Relaxed structures: AlAs/Al0.8125Ga0.1875As0.625Sb0.375 on GaAs(001)

Each layer is strained to the substrate's lattice, and an alloy is one quasirandom cell.

Bulk Al0.8125Ga0.1875As0.625Sb0.375, strained in its (001) plane (13 Al, 10 As, 3 Ga and 6 Sb atoms), relaxed in r2SCAN+rVV10:
32
Lattice="7.9917 0 0 0 7.9917 0 0 0 12.0513" pbc="T T T"
Ga 7.983 3.992 0.579
Al 7.888 0.003 0.68
Al 3.978 3.996 0.745
Al 4.125 7.99 0.892
As 6.065 0.001 2.326
Sb 1.941 3.995 2.311
Sb 6.029 3.995 2.3
Sb 1.955 7.99 2.307
Al 6.016 1.897 3.852
Al 6.019 6.095 3.852
Al 1.983 1.991 3.969
Al 1.983 5.997 3.969
As 4.037 1.961 5.327
As 7.956 1.963 5.334
As 4.037 6.026 5.328
As 7.959 6.027 5.338
Al 4.111 3.992 6.711
Ga 7.907 3.992 6.695
Al 7.984 0.001 6.79
Al 4.001 7.991 6.824
As 1.965 0.001 8.224
Sb 1.984 4 8.245
As 6.023 3.995 8.224
As 6.021 7.989 8.229
Al 6.087 1.997 9.642
Al 6.083 5.993 9.649
Ga 1.902 1.895 9.764
Al 1.881 6.119 9.769
Sb 4.028 1.949 11.235
As 7.944 1.962 11.232
Sb 4.021 6.041 11.236
As 7.938 6.031 11.243

A superlattice of the two layers (44 Al, 39 As, 4 Ga and 9 Sb atoms), relaxed in r2SCAN:
96
Lattice="7.9917 0 0 0 7.9917 0 0 0 35.1165" pbc="T T T"
Al 3.998 0 0.685
Al 7.986 0 0.73
Al 4.017 3.996 0.659
Al 7.969 3.996 0.7
As 2.008 0 2.117
As 5.98 0 2.128
As 2.008 3.996 2.082
As 5.982 3.996 2.123
Al 2.004 2.006 3.524
Al 5.986 1.999 3.541
Al 2.003 5.986 3.524
Al 5.986 5.993 3.541
As 0.003 2 4.945
As 0.003 5.991 4.945
As 3.991 2 4.958
As 3.991 5.991 4.958
Al 0.002 0 6.366
Al 3.993 0 6.374
Al 0.001 3.996 6.369
Al 3.994 3.996 6.377
As 1.996 0 7.791
As 5.996 0 7.791
As 1.995 3.996 7.791
As 5.996 3.995 7.79
Al 1.997 1.998 9.209
Al 5.995 2 9.212
Al 1.997 5.993 9.209
Al 5.995 5.991 9.212
As 0.003 2.002 10.63
As 3.993 2.001 10.63
As 0.003 5.989 10.63
As 3.993 5.99 10.63
Al 0.001 0 12.04
Al 3.996 -0.001 12.044
Al 0.011 3.995 12.058
Al 3.987 3.995 12.058
As 1.996 -0.001 13.46
As 5.998 -0.001 13.455
As 1.999 3.995 13.502
As 5.996 3.995 13.461
Al 1.995 1.975 14.905
Al 5.999 1.997 14.874
Al 1.995 6.015 14.905
Al 5.999 5.993 14.873
As 4.013 1.969 16.301
As 7.978 1.977 16.317
As 4.013 6.021 16.3
As 7.978 6.013 16.316
Al 4.001 3.995 17.661
Ga 7.99 3.995 17.713
Al 4.085 7.99 17.769
Al 7.909 7.991 17.778
Sb 2.017 3.995 19.329
Sb 5.978 3.995 19.327
Sb 2.006 7.991 19.334
As 5.992 7.989 19.294
Al 5.987 1.88 20.849
Al 5.988 6.108 20.853
Al 2.013 1.994 20.985
Al 2.013 5.995 20.985
As 7.955 1.958 22.31
As 7.957 6.031 22.315
As 4.044 1.958 22.363
As 4.042 6.03 22.365
Al 4.117 3.992 23.736
Ga 7.909 3.992 23.679
Al 7.985 0.002 23.778
Al 4.003 0 23.851
As 6.037 3.997 25.231
As 1.958 7.991 25.231
As 6.031 7.991 25.236
Sb 1.977 3.996 25.251
Al 6.089 1.998 26.646
Al 6.087 5.994 26.653
Ga 1.897 1.888 26.774
Al 1.88 6.119 26.776
Sb 4.03 1.948 28.242
As 7.938 1.959 28.24
Sb 4.024 6.048 28.243
As 7.937 6.036 28.249
Ga 7.983 3.994 29.625
Al 7.876 0.004 29.743
Al 3.974 3.998 29.799
Al 4.138 0.001 29.96
Sb 6.032 3.994 31.344
Sb 1.952 0.001 31.352
As 6.069 0.001 31.416
Sb 1.932 3.997 31.359
Al 6.024 1.919 32.925
Al 6.025 6.072 32.922
Al 1.967 1.99 33.011
Al 1.967 6.003 33.01
As 4.018 1.986 34.358
As 7.967 1.984 34.42
As 4.018 6.007 34.356
As 7.967 6.008 34.42
